Relaxed structures from a DFT study of CH3CHO adsorbed on Al/Rh-terminated RhAl(110)

They can include metastable forms and reference structures, such as a clean host or a free molecule. Learned potentials proposed many of the starting structures, and made any amorphous part.

A slab (Al32C2H4ORh32), relaxed in rev-vdW-DF2 with the first 32 atoms held:
71
Lattice="10.3569 0 0 -3.4523 9.7646 0 0 0 22.5" pbc="T T F"
Rh 0.863 1.221 6
Al 3.452 1.221 6
Rh 6.042 1.221 6
Al 8.631 1.221 6
Al 0 3.662 6
Rh 2.589 3.662 6
Al 5.178 3.662 6
Rh 7.768 3.662 6
Rh -0.863 6.103 6
Al 1.726 6.103 6
Rh 4.315 6.103 6
Al 6.905 6.103 6
Al -1.726 8.544 6
Rh 0.863 8.544 6
Al 3.452 8.544 6
Rh 6.042 8.544 6
Al 0 0 8.114
Rh 2.589 0 8.114
Al 5.178 0 8.114
Rh 7.768 0 8.114
Rh -0.863 2.441 8.114
Al 1.726 2.441 8.114
Rh 4.315 2.441 8.114
Al 6.905 2.441 8.114
Al -1.726 4.882 8.114
Rh 0.863 4.882 8.114
Al 3.452 4.882 8.114
Rh 6.042 4.882 8.114
Rh -2.589 7.324 8.114
Al 0 7.324 8.114
Rh 2.589 7.324 8.114
Al 5.179 7.324 8.114
Rh 0.868 1.208 10.193
Rh 6.014 1.22 10.219
Al 8.625 1.218 10.231
Al -0.006 3.664 10.238
Rh 2.603 3.661 10.177
Al 5.185 3.679 10.247
Rh 7.761 3.662 10.181
Rh -0.874 6.109 10.179
Al 1.723 6.1 10.225
Rh 4.322 6.099 10.182
Al 6.903 6.102 10.245
Al 3.458 8.537 10.245
Rh 6.051 8.539 10.186
Rh 0.862 8.562 10.223
Al 3.454 1.231 10.26
Al -1.72 8.553 10.268
Rh 7.786 0.008 12.237
Rh 9.463 2.442 12.241
Rh 0.846 4.893 12.236
Rh 2.586 7.274 12.233
Rh 2.554 0.112 12.292
Rh 4.256 2.492 12.342
Rh 6.044 4.887 12.261
Rh 7.767 7.312 12.257
Al 0.003 0.004 12.436
Al 6.874 2.444 12.395
Al 1.653 2.504 12.383
Al 8.623 4.868 12.44
Al -0.012 7.306 12.386
Al 5.166 7.323 12.421
Al 3.444 4.87 12.465
Al 1.823 9.655 12.526
O 4.164 0.251 13.959
C 4.303 1.622 14.317
H 3.358 1.968 14.768
H 6.414 1.485 14.883
C 5.448 1.842 15.281
H 5.541 2.911 15.52
H 5.258 1.282 16.215

A slab (Al32C2H4ORh32), relaxed in rev-vdW-DF2 with the first 32 atoms held:
71
Lattice="10.3569 0 0 -3.4523 9.7646 0 0 0 22.5" pbc="T T F"
Rh 0.863 1.221 6
Al 3.452 1.221 6
Rh 6.042 1.221 6
Al 8.631 1.221 6
Al 0 3.662 6
Rh 2.589 3.662 6
Al 5.178 3.662 6
Rh 7.768 3.662 6
Rh -0.863 6.103 6
Al 1.726 6.103 6
Rh 4.315 6.103 6
Al 6.905 6.103 6
Al -1.726 8.544 6
Rh 0.863 8.544 6
Al 3.452 8.544 6
Rh 6.042 8.544 6
Al 0 0 8.114
Rh 2.589 0 8.114
Al 5.178 0 8.114
Rh 7.768 0 8.114
Rh -0.863 2.441 8.114
Al 1.726 2.441 8.114
Rh 4.315 2.441 8.114
Al 6.905 2.441 8.114
Al -1.726 4.882 8.114
Rh 0.863 4.882 8.114
Al 3.452 4.882 8.114
Rh 6.042 4.882 8.114
Rh -2.589 7.324 8.114
Al 0 7.324 8.114
Rh 2.589 7.324 8.114
Al 5.179 7.324 8.114
Rh 0.856 1.226 10.182
Al 3.443 1.226 10.245
Rh 6.051 1.193 10.221
Al 8.645 1.234 10.246
Al -0.001 3.661 10.245
Rh 2.58 3.669 10.186
Al 5.178 3.655 10.231
Rh 7.769 3.656 10.182
Rh -0.853 6.096 10.179
Rh 4.303 6.103 10.194
Al 6.91 6.098 10.239
Al -1.729 8.54 10.225
Rh 0.88 8.55 10.223
Rh 6.035 8.554 10.176
Al 1.734 6.112 10.269
Al 3.459 8.547 10.261
Rh 4.317 2.464 12.238
Rh 6.05 4.856 12.242
Rh -2.571 7.313 12.236
Rh -0.912 9.747 12.231
Rh -0.863 2.446 12.261
Rh 0.852 4.877 12.257
Rh 2.706 7.325 12.293
Rh 4.396 9.717 12.339
Al 1.73 2.43 12.424
Al 6.914 2.42 12.403
Al 3.454 4.885 12.438
Al 8.619 4.872 12.435
Al -0.009 7.309 12.39
Al 5.263 7.277 12.388
Al 5.028 0.063 12.517
Al 6.898 9.755 12.465
O 2.329 8.934 13.944
C 3.552 9.536 14.321
H 6.803 0.778 14.724
H 4.511 7.689 14.963
C 4.32 8.713 15.325
H 5.284 9.184 15.559
H 3.731 8.628 16.258

A slab (Al32C2H4ORh32), relaxed in rev-vdW-DF2 with the first 32 atoms held:
71
Lattice="10.3569 0 0 -3.4523 9.7646 0 0 0 22.5" pbc="T T F"
Rh 0.863 1.221 6
Al 3.452 1.221 6
Rh 6.042 1.221 6
Al 8.631 1.221 6
Al 0 3.662 6
Rh 2.589 3.662 6
Al 5.178 3.662 6
Rh 7.768 3.662 6
Rh -0.863 6.103 6
Al 1.726 6.103 6
Rh 4.315 6.103 6
Al 6.905 6.103 6
Al -1.726 8.544 6
Rh 0.863 8.544 6
Al 3.452 8.544 6
Rh 6.042 8.544 6
Al 0 0 8.114
Rh 2.589 0 8.114
Al 5.178 0 8.114
Rh 7.768 0 8.114
Rh -0.863 2.441 8.114
Al 1.726 2.441 8.114
Rh 4.315 2.441 8.114
Al 6.905 2.441 8.114
Al -1.726 4.882 8.114
Rh 0.863 4.882 8.114
Al 3.452 4.882 8.114
Rh 6.042 4.882 8.114
Rh -2.589 7.324 8.114
Al 0 7.324 8.114
Rh 2.589 7.324 8.114
Al 5.179 7.324 8.114
Rh 0.877 1.207 10.202
Al 3.455 1.221 10.248
Rh 6.041 1.221 10.196
Al 8.635 1.224 10.236
Al -0.006 3.652 10.239
Rh 2.584 3.668 10.178
Al 5.182 3.683 10.232
Rh 7.765 3.662 10.185
Rh -0.87 6.096 10.172
Al 1.726 6.104 10.25
Rh 4.292 6.123 10.198
Al 6.895 6.103 10.24
Rh 6.04 8.543 10.187
Rh 0.864 8.556 10.211
Al -1.728 8.549 10.258
Al 3.442 8.535 10.279
Rh 7.795 0.024 12.246
Rh 9.49 2.436 12.249
Rh 4.309 2.502 12.212
Rh 0.846 4.853 12.237
Rh 6.037 4.902 12.25
Rh 7.764 7.303 12.248
Rh 2.558 0.051 12.277
Al -0.032 7.276 12.315
Rh 2.527 7.28 12.336
Al 5.255 0.08 12.435
Al 1.706 2.459 12.433
Al 6.912 2.48 12.442
Al 5.154 7.324 12.433
Al -3.441 9.762 12.448
Al 3.45 4.905 12.452
Al 8.615 4.86 12.456
O 0.867 9.33 13.899
C 1.353 7.986 14.12
H 0.468 7.375 14.433
H 3.21 8.546 15.107
C 2.31 7.946 15.301
H 2.62 6.913 15.514
H 1.799 8.356 16.191

A slab (Al32C2H4ORh32), relaxed in rev-vdW-DF2 with the first 32 atoms held:
71
Lattice="10.3569 0 0 -3.4523 9.7646 0 0 0 22.5" pbc="T T F"
Rh 0.863 1.221 6
Al 3.452 1.221 6
Rh 6.042 1.221 6
Al 8.631 1.221 6
Al 0 3.662 6
Rh 2.589 3.662 6
Al 5.178 3.662 6
Rh 7.768 3.662 6
Rh -0.863 6.103 6
Al 1.726 6.103 6
Rh 4.315 6.103 6
Al 6.905 6.103 6
Al -1.726 8.544 6
Rh 0.863 8.544 6
Al 3.452 8.544 6
Rh 6.042 8.544 6
Al 0 0 8.114
Rh 2.589 0 8.114
Al 5.178 0 8.114
Rh 7.768 0 8.114
Rh -0.863 2.441 8.114
Al 1.726 2.441 8.114
Rh 4.315 2.441 8.114
Al 6.905 2.441 8.114
Al -1.726 4.882 8.114
Rh 0.863 4.882 8.114
Al 3.452 4.882 8.114
Rh 6.042 4.882 8.114
Rh -2.589 7.324 8.114
Al 0 7.324 8.114
Rh 2.589 7.324 8.114
Al 5.179 7.324 8.114
Rh 4.319 6.1 10.149
Rh 0.836 1.239 10.166
Al 3.445 1.226 10.229
Rh 6.033 1.21 10.196
Al 8.617 1.224 10.249
Al -0.006 3.675 10.249
Rh 2.586 3.67 10.19
Al 5.185 3.663 10.241
Rh 7.773 3.659 10.182
Rh -0.858 6.116 10.194
Al 6.905 6.096 10.24
Al -1.733 8.55 10.229
Rh 6.032 8.545 10.192
Al 1.735 6.113 10.264
Rh 0.861 8.546 10.255
Al 3.445 8.53 10.266
Rh 2.436 0.11 12.204
Rh 4.312 2.427 12.238
Rh 6.063 4.868 12.245
Rh -2.58 7.334 12.238
Rh 7.73 0.012 12.257
Rh 9.475 2.456 12.258
Rh 0.842 4.916 12.254
Rh 2.742 7.21 12.337
Al 10.285 0.015 12.427
Al 6.894 2.445 12.442
Al 1.691 2.509 12.43
Al 3.5 4.851 12.447
Al 5.22 7.285 12.434
Al -1.727 4.895 12.45
Al 0.002 7.409 12.487
Al 1.646 9.725 12.495
O 0.85 8.548 13.817
C 1.993 7.688 14.248
H 1.546 6.803 14.725
H 3.326 9.321 14.855
C 2.852 8.413 15.263
H 3.66 7.748 15.604
H 2.241 8.698 16.139

A slab (Al32C2H4ORh32), relaxed in rev-vdW-DF2 with the first 32 atoms held:
71
Lattice="10.3569 0 0 -3.4523 9.7646 0 0 0 22.5" pbc="T T F"
Rh 0.863 1.221 6
Al 3.452 1.221 6
Rh 6.042 1.221 6
Al 8.631 1.221 6
Al 0 3.662 6
Rh 2.589 3.662 6
Al 5.178 3.662 6
Rh 7.768 3.662 6
Rh -0.863 6.103 6
Al 1.726 6.103 6
Rh 4.315 6.103 6
Al 6.905 6.103 6
Al -1.726 8.544 6
Rh 0.863 8.544 6
Al 3.452 8.544 6
Rh 6.042 8.544 6
Al 0 0 8.114
Rh 2.589 0 8.114
Al 5.178 0 8.114
Rh 7.768 0 8.114
Rh -0.863 2.441 8.114
Al 1.726 2.441 8.114
Rh 4.315 2.441 8.114
Al 6.905 2.441 8.114
Al -1.726 4.882 8.114
Rh 0.863 4.882 8.114
Al 3.452 4.882 8.114
Rh 6.042 4.882 8.114
Rh -2.589 7.324 8.114
Al 0 7.324 8.114
Rh 2.589 7.324 8.114
Al 5.179 7.324 8.114
Rh 0.835 1.22 10.22
Al 3.446 1.218 10.231
Rh 6.047 1.208 10.194
Al 0.007 3.679 10.246
Rh 2.583 3.662 10.182
Al 5.173 3.664 10.238
Rh 7.782 3.66 10.177
Rh -0.857 6.099 10.182
Al 1.725 6.102 10.245
Rh 4.304 6.109 10.179
Al 6.902 6.099 10.226
Al -1.72 8.537 10.245
Rh 0.873 8.539 10.187
Rh 6.041 8.562 10.223
Al 8.632 1.231 10.26
Al 3.458 8.553 10.268
Rh 2.608 0.007 12.237
Rh 4.285 2.442 12.241
Rh 6.025 4.893 12.237
Rh 7.764 7.274 12.232
Rh 7.733 0.112 12.291
Rh 9.435 2.491 12.344
Rh 0.865 4.886 12.26
Rh 2.588 7.312 12.257
Al 5.182 0.004 12.435
Al 1.696 2.444 12.395
Al 6.833 2.504 12.385
Al 3.445 4.868 12.439
Al -0.012 7.322 12.421
Al 5.167 7.306 12.387
Al 8.622 4.869 12.465
Al -3.355 9.655 12.526
O 9.341 0.248 13.959
C 9.476 1.62 14.318
H 8.531 1.96 14.771
H 1.229 1.483 14.886
C 0.263 1.839 15.285
H 0.355 2.907 15.527
H 0.072 1.274 16.215
